Relaxed surfaces of Ba2Sr3Si7 (P-62m)

Miller indices refer to the conventional cell with roughly a = 9.4 Å, c = 4.2 Å. A slab's termination, or an adsorbate's site, needn't be the most stable one. Unless it was free, the lattice is the bulk crystal's, which may come from another functional.

A (10-10) slab (4 Ba, 14 Si and 6 Sr atoms), relaxed in r2SCAN:
24
Lattice="4.1447 0 0 0 9.4295 0 0 0 30.4808" pbc="T T F"
Si 2.072 2.662 8.108
Ba 0 0.116 8.45
Sr 2.072 5.83 8.965
Si 0 3.465 9.098
Si 0 7.15 10.977
Si 2.072 8.487 11.101
Si 0 4.72 11.175
Sr 2.072 2.28 11.28
Sr 2.072 5.984 13.217
Si 0 3.56 13.337
Ba 0 0.029 13.846
Si 2.072 2.867 14.47
Si 2.072 7.582 16.011
Ba 0 4.744 16.635
Si 0 8.275 17.144
Sr 2.072 1.269 17.264
Sr 2.072 6.995 19.2
Si 0 0.006 19.306
Si 2.072 3.772 19.38
Si 0 2.435 19.504
Si 0 8.18 21.383
Sr 2.072 1.115 21.516
Ba 0 4.83 22.031
Si 2.072 7.377 22.373

A (0001) slab (6 Ba, 21 Si and 9 Sr atoms), relaxed in r2SCAN with the first 12 atoms held:
36
Lattice="9.4295 0 0 -4.7147 8.1661 0 0 0 26.1618" pbc="T T F"
Si 0 0 12.045
Si 6.998 0 12.045
Si 1.216 2.105 12.045
Ba 4.715 2.722 12.045
Ba 0 5.444 12.045
Si -3.499 6.061 12.045
Sr 2.442 0 14.117
Si 5.668 0 14.117
Sr -1.221 2.115 14.117
Si 1.881 3.257 14.117
Si -2.834 4.909 14.117
Sr 3.493 6.051 14.117
Ba 4.715 2.722 7.723
Ba 0 5.444 7.723
Si 7.01 0 7.889
Si 1.21 2.095 7.889
Si -3.505 6.071 7.889
Si 0 0 7.964
Sr 2.489 0 9.93
Sr -1.245 2.156 9.93
Sr 3.47 6.01 9.93
Si 5.74 0 9.966
Si 1.845 3.195 9.966
Si -2.87 4.971 9.966
Si 6.99 0 16.158
Si 1.22 2.113 16.158
Si -3.495 6.053 16.158
Ba 4.715 2.722 16.307
Ba 0 5.444 16.307
Si 0 0 16.434
Si 5.798 0 18.138
Si 1.816 3.145 18.138
Si -2.899 5.021 18.138
Sr 2.547 0 18.486
Sr -1.274 2.206 18.486
Sr 3.441 5.96 18.486

A (11-21) slab (8 Ba, 28 Si and 12 Sr atoms), relaxed in r2SCAN with the first 17 atoms held:
48
Lattice="10.3002 0 0 -2.6484 9.9539 0 0 0 27.6394" pbc="T T F"
Si 4.448 2.332 12.13
Si 1.11 4.899 12.13
Sr 6.406 4.862 12.078
Sr 3.052 7.44 12.078
Si 6.116 7.956 12.835
Si 7.559 9.833 13.514
Si 5.891 2.319 14.126
Si 0.726 6.289 14.126
Ba 9.32 3.191 14.441
Si 5.003 6.509 14.441
Ba 0.687 9.827 14.441
Sr 3.052 3.97 14.497
Si 6.116 4.502 15.243
Sr 8.073 7.032 15.191
Si 2.778 7.068 15.243
Sr 4.719 9.61 15.191
Si 0.132 0.172 15.948
Sr 7.363 9.579 7.981
Si 7.659 1.898 8.212
Si 1.552 2.019 8.191
Si -0.135 7.89 8.212
Ba 7.687 5.325 8.261
Ba 3.169 8.798 8.261
Sr 4.59 2.696 8.852
Sr 1.426 5.129 8.852
Si 2.732 0.084 9.074
Si -0.621 2.662 9.074
Si 4.471 5.817 9.662
Si 5.888 7.66 10.391
Si 4.195 0.189 11.016
Si -0.896 4.102 11.016
Si 3.332 4.334 11.285
Ba 7.609 0.987 11.391
Sr 1.378 1.792 11.403
Ba -1.002 7.607 11.391
Si 1.537 2 16.538
Si 7.581 4.553 17.162
Si 2.451 8.496 17.162
Ba 5.063 2.081 17.565
Ba 0.709 5.428 17.565
Si 6.73 8.755 17.707
Sr 4.8 6.244 17.858
Si 7.911 6.665 18.239
Si 4.407 9.358 18.239
Sr 9.053 1.806 18.521
Sr -0.583 9.213 18.521
Si 1.772 2.304 18.895
Si 3.103 4.036 19.234

A (10-11) slab (12 Ba, 42 Si and 18 Sr atoms), relaxed in r2SCAN:
72
Lattice="9.4295 0 0 0 18.3155 0 0 0 26.8878" pbc="T T F"
Sr 2.428 0.719 7.838
Si 5.544 1.045 8.19
Ba 4.776 4.196 8.501
Ba 0.086 13.258 8.578
Sr 8.019 17.339 8.643
Sr 3.631 8.245 8.707
Si 1.383 3.674 8.788
Si 6.211 12.794 8.882
Si 1.615 16.346 9.407
Si 9.398 1.767 9.462
Si 4.788 10.941 9.534
Si 6.415 7.151 9.645
Si 2.339 10.959 9.739
Si 6.947 1.86 9.81
Si 1.965 5.579 10.121
Si 6.659 14.704 10.22
Sr 8.269 4.671 10.496
Sr 3.541 13.81 10.47
Si 5.95 9.134 10.744
Si 1.076 18.252 10.701
Ba 9.4 8.553 10.78
Ba 4.601 17.665 10.912
Sr 2.464 2.716 11.553
Si 5.746 2.859 11.613
Si 1.039 11.972 11.576
Sr 7.187 11.9 11.691
Ba 9.425 15.326 12.2
Ba 4.705 6.158 12.293
Si 1.217 5.628 12.429
Si 5.919 14.771 12.508
Sr 8.171 0.899 12.569
Sr 3.482 10.086 12.555
Si 1.805 18.249 13.046
Si 6.526 9.073 13.124
Si 9.426 3.743 13.388
Si 2.3 12.962 13.396
Si 7.015 3.699 13.492
Si 4.712 12.918 13.5
Si 1.812 7.588 13.764
Si 6.52 16.728 13.842
Sr 8.197 6.576 14.333
Sr 3.456 15.763 14.319
Si 1.204 1.891 14.38
Si 5.932 11.034 14.459
Ba 9.42 10.503 14.595
Ba 4.71 1.336 14.688
Sr 2.473 4.761 15.197
Si 5.754 4.69 15.311
Si 1.031 13.802 15.274
Sr 7.178 13.945 15.335
Ba 9.316 17.312 15.976
Si 1.235 7.527 16.144
Ba 4.685 8.109 16.108
Si 5.791 16.725 16.186
Sr 8.255 2.851 16.418
Sr 3.554 11.99 16.392
Si 1.944 1.957 16.667
Si 6.68 11.082 16.767
Si 7.054 5.703 17.148
Si 2.232 14.801 17.078
Si 1.7 9.51 17.243
Si 0.073 5.72 17.354
Si 4.684 14.894 17.426
Si 6.33 0.315 17.481
Si 1.496 3.867 18.006
Si 6.098 12.988 18.1
Sr 8.346 8.417 18.181
Sr 3.305 17.638 18.244
Ba 4.8 3.403 18.31
Ba 0.061 12.465 18.387
Si 0.829 15.616 18.698
Sr 7.143 15.942 19.049

A (21-31) slab (10 Ba, 35 Si and 15 Sr atoms), relaxed in r2SCAN with the first 24 atoms held:
60
Lattice="10.3002 0 0 -0.9805 12.5167 0 0 0 27.8037" pbc="T T F"
Sr 8.073 9.32 11.797
Si 2.778 9.368 11.839
Si 7.784 12.505 11.762
Si 5.891 4.49 11.938
Sr 3.052 6.181 11.887
Si -0.093 1.975 11.952
Ba 9.32 5.413 12.026
Si 6.116 6.883 12.477
Ba 3.336 2.199 12.851
Si 2.394 11.212 13.426
Sr 7.368 2.176 13.632
Si 6.671 11.502 13.676
Si 0.132 2.864 14.237
Sr -0.559 12.195 14.273
Si 4.446 12.244 14.314
Si 1.575 4.851 14.427
Si 7.559 7.366 14.413
Sr 4.719 9.057 14.362
Ba 0.687 8.289 14.501
Si 7.784 9.758 14.953
Ba 5.003 5.075 15.327
Si 5.042 1.57 15.901
Sr 9.036 5.051 16.107
Si 9.32 1.861 16.152
Ba 9.175 8.733 8.027
Sr 3.231 8.694 8.649
Si 9.316 5.503 8.732
Si 3.233 5.613 8.687
Sr 1.347 3.259 9.044
Sr 6.275 6.384 9.233
Si 6.188 9.629 9.288
Si 1.063 6.464 9.351
Ba 7.513 2.41 9.467
Si 7.677 11.56 9.545
Si 4.124 1.713 9.691
Si 4.405 3.967 10.048
Ba 0.691 11.869 10.44
Si 0.789 8.397 10.838
Sr 4.727 11.811 11.085
Si 5.013 8.598 11.17
Sr 2.108 2.61 16.617
Si 1.769 5.722 16.749
Si 9.262 10.212 16.838
Si 7.085 2.492 16.902
Si 3.179 7.657 16.876
Ba 2.33 11.141 16.905
Sr 6.41 11.903 16.863
Si 0.104 0.103 17.417
Ba 6.719 8.015 17.873
Si 6.758 4.404 18.355
Si 0.734 4.865 18.79
Sr 0.446 7.982 18.838
Si 4.701 10.475 19.04
Si 1.662 0.697 19.085
Si 3.491 8.58 19.101
Si 8.723 5.537 19.174
Sr 9.171 2.389 19.34
Sr 3.75 5.491 19.406
Ba 4.905 1.319 19.455
Si 1.938 2.932 19.694

A (20-21) slab (8 Ba, 28 Si and 12 Sr atoms), relaxed in r2SCAN with the first 18 atoms held:
48
Lattice="9.4295 0 0 4.7147 11.6362 0 0 0 26.6213" pbc="T T F"
Si 11.31 5.096 11.727
Ba 9.429 2.085 11.831
Si 5.93 1.652 12.27
Si 5.668 10.334 12.316
Sr 11.872 10.334 12.316
Si 10.645 7.38 12.361
Ba 4.715 6.948 12.8
Si 6.595 3.937 12.904
Sr 3.493 3.135 13.717
Si 2.284 0.174 13.77
Si 4.715 0.174 13.77
Sr 8.208 8.85 13.822
Si 11.31 8.048 14.636
Ba 9.429 5.037 14.74
Si 0.954 1.651 15.224
Sr 7.157 1.651 15.224
Si 5.93 4.605 15.179
Si 10.645 10.333 15.27
Sr 8.253 2.931 7.826
Si 9.395 5.74 7.929
Sr 8.421 8.603 7.886
Si 6.975 5.761 8.175
Si 1.649 2.146 9.001
Ba 4.718 10.751 9.036
Sr 11.827 7.323 9.248
Si 10.701 10.345 9.345
Si 5.774 7.436 9.392
Si 10.63 4.369 9.473
Ba 4.649 3.846 9.769
Si 6.652 0.95 10.046
Sr 3.52 0.184 10.733
Si 9.473 8.819 10.811
Si 7.029 8.85 10.891
Sr 8.223 5.88 10.985
Ba 4.711 9.888 15.656
Si 6.601 6.825 15.757
Si 2.217 3.122 16.652
Sr 3.565 0.258 16.809
Si 4.717 3.23 16.841
Sr 3.48 6.061 16.905
Si 11.396 11.067 17.404
Ba 9.512 8.111 17.778
Si 10.236 4.458 17.931
Si 6.017 7.558 17.967
Si 6.078 1.61 18.116
Si 6.691 9.689 18.223
Sr 7.08 4.616 18.302
Ba 9.466 1.192 18.626

A (30-32) slab (14 Ba, 49 Si and 21 Sr atoms), relaxed in r2SCAN:
84
Lattice="9.4295 0 0 0 20.5269 0 0 0 26.4405" pbc="T T F"
Sr 8.198 19.976 7.724
Si 1.799 6.569 8.126
Ba 0.219 9.363 8.154
Sr 7.102 12.608 8.217
Si 9.255 2.238 8.276
Ba 0.076 15.933 8.304
Si 6.881 2.218 8.527
Sr 8.366 5.204 8.49
Si 6.433 9.494 8.505
Si 0.877 12.695 8.582
Si 6.109 15.607 8.684
Si 1.605 19.084 8.787
Sr 3.586 11.01 9.353
Si 1.109 0.673 9.521
Sr 2.332 3.745 9.562
Si 6.638 17.74 9.641
Ba 4.583 0.118 9.739
Ba 4.645 7.067 9.848
Si 4.707 13.905 9.763
Si 5.749 3.748 9.924
Si 2.267 13.927 9.993
Sr 3.532 16.857 10.148
Si 1.289 6.765 10.355
Si 6.587 10.29 10.656
Sr 8.2 2.054 11.309
Si 1.85 8.892 11.337
Si 5.826 12.41 11.32
Si 9.427 5.011 11.509
Si 6.999 5.01 11.563
Sr 7.178 15.21 11.59
Si 1.029 15.265 11.584
Ba 9.392 18.615 11.619
Ba 0.01 11.844 11.68
Si 1.845 1.213 11.757
Sr 8.193 7.945 11.918
Si 5.926 18.154 11.914
Si 1.275 3.375 12.732
Si 6.518 20.314 12.802
Sr 3.459 13.597 12.929
Ba 4.657 2.856 13.07
Sr 2.461 6.277 13.22
Si 5.673 6.277 13.22
Si 2.313 16.54 13.22
Si 4.704 16.54 13.22
Ba 4.657 9.697 13.371
Sr 3.459 19.483 13.511
Si 6.518 12.766 13.639
Si 1.275 9.179 13.709
Sr 8.193 4.609 14.522
Si 5.926 14.926 14.527
Si 1.845 11.34 14.684
Ba 0.01 0.709 14.76
Ba 9.392 14.465 14.822
Si 6.999 7.543 14.877
Si 9.427 7.542 14.931
Si 1.029 17.815 14.857
Sr 7.178 17.87 14.851
Si 5.826 0.144 15.121
Si 1.85 3.661 15.104
Sr 8.2 10.499 15.131
Si 6.587 2.263 15.784
Si 1.289 5.789 16.086
Sr 3.532 16.223 16.292
Si 2.267 19.154 16.447
Si 5.749 8.805 16.517
Ba 4.645 5.486 16.592
Ba 4.583 12.435 16.702
Si 4.707 19.175 16.678
Si 6.638 15.34 16.8
Sr 2.332 8.808 16.879
Si 1.109 11.881 16.919
Sr 3.586 1.543 17.088
Si 1.605 13.996 17.653
Si 6.109 17.473 17.756
Si 6.433 3.059 17.936
Si 6.881 10.335 17.914
Si 0.877 20.385 17.859
Sr 8.366 7.349 17.951
Ba 0.076 17.148 18.136
Si 9.255 10.315 18.164
Sr 7.102 20.473 18.224
Ba 0.219 3.19 18.286
Si 1.799 5.984 18.315
Sr 8.198 13.104 18.717

A (22-41) slab (10 Ba, 35 Si and 15 Sr atoms), relaxed in r2SCAN with the first 24 atoms held:
60
Lattice="12.5551 0 0 1.9321 12.4055 0 0 0 25.2908" pbc="T T F"
Si 10.99 5.123 10.755
Si 6.753 10.071 10.755
Sr 8.661 7.416 11.243
Si 11.859 7.383 11.201
Si 9.12 10.582 11.201
Si 4.713 4.036 11.998
Si 2.845 2.436 12.13
Sr 12.202 2.482 12.157
Ba 8.21 3.446 12.194
Ba 4.669 7.582 12.194
Sr 4.33 11.674 12.157
Si 13.683 11.717 12.194
Si 7.558 0.009 12.804
Si 1.172 7.466 12.804
Si 9.925 0.519 13.251
Si 2.041 9.727 13.251
Sr 11.397 9.76 13.293
Si 7.449 6.379 14.047
Sr 5.135 1.612 14.206
Si 1.932 1.654 14.243
Sr 2.383 4.826 14.206
Si 5.582 4.78 14.179
Ba 10.946 5.79 14.243
Ba 7.405 9.925 14.243
Sr 11.209 7.116 8.027
Sr 8.756 9.98 8.027
Si 13.7 11.731 8.018
Ba 11.515 2.644 8.101
Si 8.118 6.951 8.06
Si 11.883 10.176 8.068
Ba 4.384 10.971 8.101
Sr 5.883 5.037 8.753
Si 8.246 2.878 8.957
Si 4.112 7.705 8.957
Si 9.135 5.012 9.131
Si 6.359 8.255 9.131
Si 1.965 1.682 9.901
Si 0.094 0.081 10.115
Sr 9.412 0.131 10.09
Sr 1.578 9.279 10.09
Si 10.919 9.35 10.147
Ba 5.454 1.132 10.217
Ba 1.958 5.215 10.217
Si 10.261 2.296 14.891
Si 3.848 9.785 14.891
Sr 14.15 12.117 15.325
Si 12.648 2.793 15.359
Si 4.706 12.067 15.359
Si 10.074 8.627 15.796
Si 8.349 7.15 16.178
Ba 13.529 8.018 16.314
Ba 10.004 12.134 16.314
Si 4.808 4.117 16.426
Sr 7.935 4.051 16.488
Sr 5.224 7.217 16.488
Si 13.11 4.697 16.704
Si 6.658 12.231 16.704
Si 5.638 1.945 17.209
Si 2.79 5.272 17.209
Sr 2.501 2.142 17.399

A (30-31) slab (10 Ba, 35 Si and 15 Sr atoms), relaxed in r2SCAN with the first 24 atoms held:
60
Lattice="9.4295 0 0 4.7147 14.876 0 0 0 27.8066" pbc="T T F"
Sr 3.493 1.875 11.82
Si 11.31 6.873 11.76
Si 10.645 9.237 11.935
Ba 9.429 3.94 12.45
Ba 4.715 8.899 12.45
Si 6.998 13.858 12.45
Si 9.429 13.858 12.45
Si 5.93 3.602 12.966
Si 6.595 5.966 13.141
Sr 8.208 10.964 13.081
Si 0.954 0.714 13.588
Sr 7.157 0.714 13.588
Si 11.31 10.337 14.036
Sr 3.493 5.339 14.095
Si 10.645 12.702 14.21
Si 2.284 2.446 14.726
Si 4.715 2.446 14.726
Ba 9.429 7.405 14.726
Ba 4.715 12.363 14.726
Si 5.93 7.066 15.241
Si 6.595 9.431 15.416
Sr 8.208 14.429 15.356
Sr 7.157 4.178 15.863
Si 10.383 4.178 15.863
Ba 4.651 11.667 8.002
Si 10.828 11.58 8.551
Sr 11.785 8.556 8.901
Si 11.516 13.813 8.853
Si 5.518 8.779 9.254
Sr 8.374 13.221 9.535
Si 10.681 5.77 9.701
Si 1.946 3.635 9.832
Si 9.435 10.255 10.046
Ba 9.398 0.71 10.1
Ba 4.774 5.289 10.056
Si 6.975 10.402 10.158
Sr 8.19 7.463 10.539
Si 5.951 0.168 10.704
Si 6.667 2.502 10.947
Si 5.746 12.21 11.205
Sr 11.949 12.058 11.434
Sr 3.496 8.8 16.296
Si 11.371 13.814 16.285
Si 5.93 1.262 16.514
Ba 9.435 0.917 16.921
Si 2.306 5.896 16.979
Si 4.743 5.955 17.042
Ba 9.358 11.051 17.079
Si 5.889 10.583 17.489
Si 6.365 12.832 17.501
Sr 3.598 3.006 17.677
Si 10.462 7.575 18.204
Sr 7.076 7.75 18.284
Si 6.779 2.44 18.415
Si 5.973 4.715 18.762
Sr 12.952 12.363 18.857
Si 11.662 9.494 19.012
Ba 9.303 4.524 19.142
Si 4.636 9.552 19.269
Sr 3.666 6.733 19.863
